Relaxed structures from a DFT study of gaseous BiS; name: bismuth monosulfide

They can include metastable forms and fragments. An ion may have rearranged or come apart. Learned potentials proposed many of the starting structures.

The neutral form of BiS (1 Bi and 1 S atoms, doublet), relaxed in ωB97X-D3(BJ):
2
pbc="F F F"
Bi 1.054 0.288 -0.291
S -1.054 -0.288 0.291

The cation of BiS (1 Bi and 1 S atoms, charge +1, singlet), relaxed in ωB97X-D3(BJ):
2
pbc="F F F"
Bi 1.008 0.301 -0.298
S -1.008 -0.301 0.298

The anion of BiS (1 Bi and 1 S atoms, charge -1, triplet), relaxed in ωB97X-D3(BJ):
2
pbc="F F F"
Bi 1.09 0.326 -0.322
S -1.09 -0.326 0.322
